Relaxed structures: C2/c MgGeO3(110) on R3m InGaZnO4(11-20)

3 cells of MgGeO3(110) on 2 of InGaZnO4(11-20), with [1-1-2] along [1-10-1]; the film is strained by +2.9% and −4.2% in the plane and +0.8% along its normal. The learned potential PET-MAD placed the film on the substrate, for up to three pairs of terminations. DFT then relaxed up to 6 Å on each side of the interface, with the rest of the substrate held and the rest of the film rigid, and the same atoms of each slab alone.

The interface (22 Ga, 36 Ge, 22 In, 36 Mg, 196 O and 22 Zn atoms), relaxed in r2SCAN+rVV10:
334
Lattice="1.911 8.5737 0 -11.4659 0 0 0 0 51.2" pbc="T T F"
O -7.577 4.18 6.867
O -1.844 4.18 6.867
O -7.63 7.833 6.897
O -1.897 7.833 6.897
O -5.42 2.14 6.977
O 0.313 2.14 6.977
O -9.683 5.733 7.01
O -3.95 5.733 7.01
In -9.531 3.436 7.125
In -3.798 3.436 7.125
Ga -7.837 6.018 7.138
Ga -2.104 6.018 7.138
Zn -11.1 0.28 7.236
Zn -5.367 0.28 7.236
O -8.553 2 8.537
O -2.82 2 8.537
In -6.665 3.05 8.538
In -0.932 3.05 8.538
O -4.706 8.067 8.505
O 1.027 8.067 8.505
Zn -6.638 8.566 8.519
Zn -0.905 8.566 8.519
Ga -4.809 6.088 8.619
Ga 0.924 6.088 8.619
O -6.696 6.097 8.682
O -0.963 6.097 8.682
O -4.853 4.138 8.851
O 0.88 4.138 8.851
O -7.597 8.072 10.231
O -1.864 8.072 10.231
O -5.755 1.94 10.268
O -0.022 1.94 10.268
In -9.554 2.963 10.294
In -3.821 2.963 10.294
O -7.678 4.095 10.261
O -1.945 4.095 10.261
Ga -7.65 6.053 10.299
Ga -1.917 6.053 10.299
O -9.55 6.177 10.276
O -3.817 6.177 10.276
Zn -9.534 8.552 10.288
Zn -3.801 8.552 10.288
Zn -8.599 0.006 11.924
Zn -2.867 0.006 11.924
O -8.599 1.974 11.924
O -2.867 1.974 11.924
In -6.688 3.033 11.924
In -0.956 3.033 11.924
O -10.51 4.107 11.924
O -4.777 4.107 11.924
O -6.688 6.074 11.924
Ga -4.777 6.055 11.924
O -0.956 6.074 11.924
Ga 0.956 6.055 11.924
O -4.777 8.024 11.924
O 0.956 8.024 11.924
Zn -5.733 0.006 13.579
Zn 0 0.006 13.579
O -5.733 1.974 13.579
O 0 1.974 13.579
In -9.555 3.033 13.579
In -3.822 3.033 13.579
O -7.644 4.107 13.579
O -1.911 4.107 13.579
O -9.555 6.074 13.579
Ga -7.644 6.055 13.579
O -3.822 6.074 13.579
Ga -1.911 6.055 13.579
O -7.644 8.024 13.579
O -1.911 8.024 13.579
Zn -8.599 0.006 15.234
Zn -2.867 0.006 15.234
O -8.599 1.974 15.234
O -2.867 1.974 15.234
In -6.688 3.033 15.234
In -0.956 3.033 15.234
O -10.51 4.107 15.234
O -4.777 4.107 15.234
O -6.688 6.074 15.234
Ga -4.777 6.055 15.234
O -0.956 6.074 15.234
Ga 0.956 6.055 15.234
O -4.777 8.024 15.234
O 0.956 8.024 15.234
Zn -5.733 0.006 16.889
Zn 0 0.006 16.889
O -5.733 1.974 16.889
O 0 1.974 16.889
In -9.555 3.033 16.889
In -3.822 3.033 16.889
O -7.644 4.107 16.889
O -1.911 4.107 16.889
O -9.555 6.074 16.889
Ga -7.644 6.055 16.889
O -3.822 6.074 16.889
Ga -1.911 6.055 16.889
O -7.644 8.024 16.889
O -1.911 8.024 16.889
Zn -8.599 0.006 18.544
Zn -2.867 0.006 18.544
O -8.599 1.974 18.544
O -2.867 1.974 18.544
In -6.688 3.033 18.544
In -0.956 3.033 18.544
O -10.51 4.107 18.544
O -4.777 4.107 18.544
O -6.688 6.074 18.544
Ga -4.777 6.055 18.544
O -0.956 6.074 18.544
Ga 0.956 6.055 18.544
O -4.777 8.024 18.544
O 0.956 8.024 18.544
Zn -11.409 0.005 20.138
O 0.021 1.969 20.137
O -5.734 1.945 20.247
In -9.518 3.014 20.185
In -3.854 3.039 20.177
O -7.634 4.089 20.209
O -1.959 4.077 20.162
Ga -7.636 6.038 20.213
O -9.537 6.052 20.186
Ga -1.913 6.061 20.184
O -3.825 6.178 20.19
O -7.611 8.027 20.217
O -1.881 8.057 20.201
Zn -3.827 8.558 20.241
O -4.986 4.194 21.613
Zn -2.778 0.252 21.738
O 0.887 8.005 21.692
In -0.855 3.023 21.807
O -10.445 4.057 21.837
O -0.928 5.795 21.763
Ga 0.955 6.018 21.839
Ga -4.82 6.167 21.839
O -8.539 1.87 21.857
O -6.735 6.193 21.895
In -6.729 3.025 21.952
Zn -6.694 8.475 21.976
O -2.846 2.28 22.075
O -4.692 8.101 22.08
O -1.826 8.011 23.141
O 0.084 1.786 23.214
O -3.645 5.701 23.198
Ga -1.883 6.244 23.325
Zn -9.514 8.464 23.258
In -3.95 3.648 23.356
Zn -5.353 0.341 23.507
In -9.561 2.886 23.451
O -7.819 4.09 23.451
O -9.732 6.205 23.533
Ga -7.813 5.963 23.561
O -5.472 2.26 23.742
O -7.687 7.961 23.682
O -1.37 5.106 24.593
O -6.531 6.141 25.001
O -10.592 3.56 25.149
Mg 0.477 5.473 25.285
O -4.359 0.43 25.384
O -4.432 4.237 25.543
Mg -6.782 8.094 25.475
O -8.895 1.546 25.645
O 0.113 7.427 25.731
Mg -4.344 2.259 25.809
Ge -5.879 5.03 26.14
Ge -10.305 2.341 26.31
O -2.474 2.707 26.297
Mg -2.318 4.701 26.279
Ge -1.426 7.977 26.265
O -5.019 8.42 26.318
O -9.305 5.75 26.354
O -0.146 1.185 26.748
O -7.176 3.912 26.72
Mg -7.213 1.754 26.826
O -2.662 6.712 26.764
Mg -9.706 7.596 26.89
O -0.558 4.904 27.247
O -7.739 7.853 27.267
O -5.332 2.076 27.437
Ge -4.207 7.383 27.437
Ge -1.704 1.776 27.512
Ge -8.66 4.654 27.492
O -5.353 5.954 27.6
O -2.815 0.348 27.763
O -9.74 3.198 27.789
O -8.048 1.226 28.645
O -3.595 4.038 28.633
O 0.881 6.944 28.645
Ge -0.258 5.525 28.8
Ge -7.283 8.41 28.822
Ge -4.763 2.724 28.915
O -1.221 2.426 29.021
O -8.208 5.281 29.021
O -3.788 8.052 28.966
O -10.743 0.468 29.498
O -1.794 6.167 29.488
O -6.301 3.361 29.592
Mg -10.787 2.609 29.713
Mg -6.32 5.454 29.704
Mg -1.882 8.299 29.681
Ge -3.079 5.019 30.043
O -4.046 1.714 30.117
Ge -7.568 2.187 30.101
O 0.441 4.601 30.092
O -6.574 7.449 30.07
Ge 1.355 7.895 30.094
O -4.514 5.8 30.528
O -1.99 0.09 30.563
O -9.004 2.939 30.586
Mg -2.106 2.038 30.852
Mg -9.113 4.896 30.852
Mg -4.654 7.753 30.852
O -6.811 1.173 31.274
O -2.352 4.03 31.274
O -9.359 6.888 31.274
O -0.194 2.385 31.595
O -7.201 5.243 31.595
O -2.742 8.101 31.595
Mg -4.899 1.522 32.017
Mg -0.44 4.379 32.017
Mg -7.447 7.237 32.017
O -9.505 0.61 32.343
O -5.046 3.468 32.343
O -0.587 6.326 32.343
Ge -10.928 1.405 32.82
O -2.967 1.837 32.763
Ge -6.468 4.263 32.82
O -9.974 4.694 32.763
Ge -2.01 7.12 32.82
O -5.515 7.553 32.763
Mg -7.678 0.972 33.158
Mg -3.219 3.83 33.158
Mg 1.24 6.688 33.158
O -0.74 0.231 33.359
O -7.747 3.089 33.359
O -3.288 5.947 33.359
O -5.739 1.158 33.834
O -1.28 4.016 33.834
O -8.287 6.874 33.834
Ge -2.268 0.899 34.046
Ge -9.275 3.757 34.046
Ge -4.816 6.615 34.046
O -10.436 2.372 34.276
O -5.977 5.23 34.276
O -1.518 8.088 34.276
O -8.595 0.4 35.095
O -4.136 3.257 35.095
O 0.323 6.115 35.095
Ge -5.294 1.871 35.325
Ge -0.835 4.729 35.325
Ge -7.842 7.587 35.325
O -1.824 1.613 35.536
O -8.831 4.471 35.536
O -4.372 7.328 35.536
O -6.823 2.539 36.012
O -2.365 5.397 36.012
O -9.371 8.255 36.012
Mg 0.115 1.798 36.215
Mg -6.892 4.656 36.215
Mg -2.433 7.514 36.215
O -4.596 0.932 36.609
Ge -8.101 1.366 36.551
O -0.137 3.79 36.609
Ge -3.642 4.224 36.551
O -7.144 6.648 36.609
Ge 0.817 7.082 36.551
O -9.523 2.161 37.029
O -5.064 5.019 37.029
O -0.605 7.877 37.029
Mg -2.664 1.25 37.355
Mg -9.671 4.107 37.355
Mg -5.212 6.965 37.355
O -7.369 0.384 37.777
O -2.91 3.242 37.777
O -9.917 6.1 37.777
O -0.752 1.597 38.098
O -7.759 4.455 38.098
O -3.3 7.312 38.098
Mg -5.457 0.733 38.52
Mg -0.998 3.591 38.52
Mg -8.004 6.449 38.52
O -5.604 2.68 38.846
O -1.145 5.538 38.846
O -8.152 8.396 38.846
Ge -0.03 0.592 39.298
O -3.542 1.038 39.281
Ge -7.037 3.45 39.298
O -10.55 3.896 39.281
Ge -2.578 6.308 39.298
O -6.09 6.754 39.281
Mg -8.258 0.17 39.708
Mg -3.799 3.028 39.708
Mg 0.66 5.886 39.708
O -8.312 2.297 39.848
O -3.853 5.155 39.848
O 0.606 8.013 39.848
O -6.362 0.391 40.356
O -1.903 3.249 40.356
O -8.91 6.107 40.356
Ge -2.834 0.084 40.536
Ge -9.841 2.942 40.536
Ge -5.382 5.8 40.536
O -10.997 1.56 40.736
O -6.539 4.418 40.736
O -2.079 7.276 40.736
O -4.792 2.46 41.71
O -0.333 5.318 41.71
O -7.34 8.176 41.71
Ge -5.927 1.039 41.888
Ge -1.468 3.897 41.888
Ge -8.475 6.755 41.888
O -2.341 0.734 42.037
O -9.348 3.592 42.037
O -4.889 6.45 42.037
Mg -0.364 0.95 42.551
Mg -7.371 3.808 42.551
Mg -2.912 6.666 42.551
O -7.425 1.691 42.669
O -2.966 4.549 42.669
O 1.493 7.407 42.669
O -0.722 2.829 42.994
O -7.729 5.687 42.994
O -3.27 8.545 42.994
Ge -8.692 0.474 43.261
Ge -4.233 3.332 43.261
Ge 0.226 6.189 43.261
Mg -3.435 0.44 43.666
O -10.124 1.347 43.684
Mg -10.442 3.298 43.666
O -5.665 4.205 43.684
Mg -5.983 6.155 43.666
O -1.206 7.063 43.684
O -3.568 2.217 44.335
O 0.891 5.075 44.335
O -6.116 7.933 44.335

The strained slab of C2/c MgGeO3(110) alone (36 Ge, 36 Mg and 108 O atoms), relaxed in r2SCAN+rVV10:
180
Lattice="1.911 8.5737 0 -11.4659 0 0 0 0 33.6" pbc="T T F"
O -4.025 0.561 7.148
O 0.434 3.418 7.148
O -6.573 6.276 7.148
O -8.93 1.437 7.803
Mg -4.153 2.342 7.808
O -4.471 4.295 7.803
Mg 0.306 5.2 7.808
O -0.012 7.153 7.803
Mg -6.701 8.058 7.808
Ge -10.366 2.305 8.227
Ge -5.907 5.163 8.227
Ge -1.448 8.021 8.227
O -2.409 2.805 8.495
O -9.416 5.663 8.495
O -4.957 8.521 8.495
O -0.165 1.083 8.812
O -7.172 3.941 8.812
O -2.713 6.798 8.812
Mg -7.222 1.824 8.942
Mg -2.763 4.682 8.942
Mg -9.77 7.54 8.942
O -5.244 2.046 9.447
O -0.785 4.904 9.447
O -7.792 7.762 9.447
Ge -1.661 1.735 9.599
Ge -8.668 4.593 9.599
Ge -4.209 7.451 9.599
O -2.797 0.314 9.779
O -9.804 3.172 9.779
O -5.345 6.03 9.779
O -8.063 1.223 10.758
O -3.604 4.081 10.758
O 0.855 6.939 10.758
Ge -4.758 2.696 10.953
Ge -0.299 5.554 10.953
Ge -7.306 8.412 10.953
O -1.218 2.377 11.129
O -8.226 5.235 11.129
O -3.766 8.093 11.129
O -10.752 0.477 11.636
O -6.292 3.335 11.636
O -1.834 6.193 11.635
Mg -10.789 2.606 11.778
Mg -6.33 5.464 11.778
Mg -1.871 8.322 11.778
O -4.032 1.739 12.197
Ge -7.566 2.184 12.204
O 0.427 4.597 12.197
Ge -3.107 5.042 12.204
O -6.58 7.455 12.197
Ge 1.352 7.9 12.204
O -1.999 0.084 12.675
O -9.006 2.942 12.675
O -4.547 5.8 12.675
Mg -2.103 2.041 12.959
Mg -9.11 4.899 12.959
Mg -4.651 7.757 12.959
O -6.808 1.176 13.382
O -2.349 4.034 13.382
O -9.356 6.892 13.382
O -0.191 2.388 13.703
O -7.198 5.246 13.703
O -2.739 8.104 13.703
Mg -4.895 1.525 14.124
Mg -0.436 4.383 14.124
Mg -7.443 7.241 14.124
O -9.502 0.614 14.45
O -5.043 3.472 14.45
O -0.584 6.33 14.45
Ge -10.924 1.408 14.928
O -2.964 1.84 14.871
Ge -6.465 4.266 14.928
O -9.971 4.698 14.871
Ge -2.006 7.124 14.928
O -5.512 7.556 14.871
Mg -7.675 0.975 15.266
Mg -3.216 3.833 15.266
Mg 1.243 6.691 15.266
O -0.736 0.234 15.467
O -7.743 3.092 15.467
O -3.284 5.95 15.467
O -5.736 1.162 15.942
O -1.277 4.019 15.942
O -8.284 6.877 15.942
Ge -2.265 0.902 16.154
Ge -9.272 3.76 16.154
Ge -4.813 6.618 16.154
O -10.432 2.375 16.384
O -5.974 5.233 16.384
O -1.515 8.091 16.384
O -8.591 0.403 17.203
O -4.132 3.261 17.203
O 0.327 6.119 17.203
Ge -5.29 1.875 17.433
Ge -0.832 4.733 17.433
Ge -7.838 7.59 17.433
O -1.821 1.616 17.644
O -8.828 4.474 17.644
O -4.369 7.332 17.644
O -6.82 2.542 18.12
O -2.361 5.4 18.12
O -9.368 8.258 18.12
Mg 0.118 1.801 18.323
Mg -6.889 4.659 18.323
Mg -2.43 7.517 18.323
O -4.593 0.936 18.716
Ge -8.098 1.369 18.659
O -0.134 3.794 18.716
Ge -3.639 4.227 18.659
O -7.141 6.652 18.716
Ge 0.82 7.085 18.659
O -9.52 2.164 19.137
O -5.061 5.022 19.137
O -0.602 7.88 19.137
Mg -2.661 1.253 19.462
Mg -9.668 4.111 19.462
Mg -5.209 6.969 19.462
O -7.366 0.388 19.884
O -2.907 3.246 19.884
O -9.914 6.103 19.884
O -0.749 1.6 20.206
O -7.756 4.458 20.206
O -3.297 7.316 20.206
Mg -5.453 0.737 20.627
Mg -0.994 3.595 20.627
Mg -8.001 6.452 20.627
O -5.601 2.683 20.953
O -1.142 5.541 20.953
O -8.149 8.399 20.953
Ge -0.026 0.595 21.406
O -3.539 1.041 21.389
Ge -7.033 3.453 21.406
O -10.546 3.899 21.389
Ge -2.574 6.311 21.406
O -6.087 6.757 21.389
Mg -8.255 0.174 21.815
Mg -3.796 3.032 21.815
Mg 0.663 5.889 21.815
O -8.308 2.3 21.956
O -3.849 5.158 21.956
O 0.609 8.016 21.956
O -6.358 0.394 22.463
O -1.899 3.252 22.463
O -8.906 6.11 22.463
Ge -2.83 0.088 22.644
Ge -9.837 2.946 22.644
Ge -5.378 5.803 22.644
O -10.994 1.563 22.843
O -6.535 4.421 22.843
O -2.076 7.279 22.843
O -4.789 2.464 23.818
O -0.33 5.322 23.818
O -7.337 8.18 23.818
Ge -5.924 1.042 23.995
Ge -1.465 3.9 23.995
Ge -8.472 6.758 23.995
O -2.338 0.738 24.145
O -9.345 3.596 24.145
O -4.886 6.454 24.145
Mg -0.361 0.953 24.659
Mg -7.368 3.811 24.659
Mg -2.909 6.669 24.659
O -7.421 1.695 24.777
O -2.962 4.553 24.777
O 1.496 7.41 24.777
O -0.719 2.832 25.102
O -7.725 5.69 25.102
O -3.267 8.548 25.102
Ge -8.688 0.477 25.368
Ge -4.229 3.335 25.368
Ge 0.229 6.193 25.368
Mg -3.432 0.443 25.773
O -10.121 1.351 25.791
Mg -10.438 3.301 25.773
O -5.662 4.209 25.791
Mg -5.979 6.159 25.773
O -1.203 7.067 25.791
O -3.564 2.22 26.443
O 0.895 5.078 26.443
O -6.112 7.936 26.443
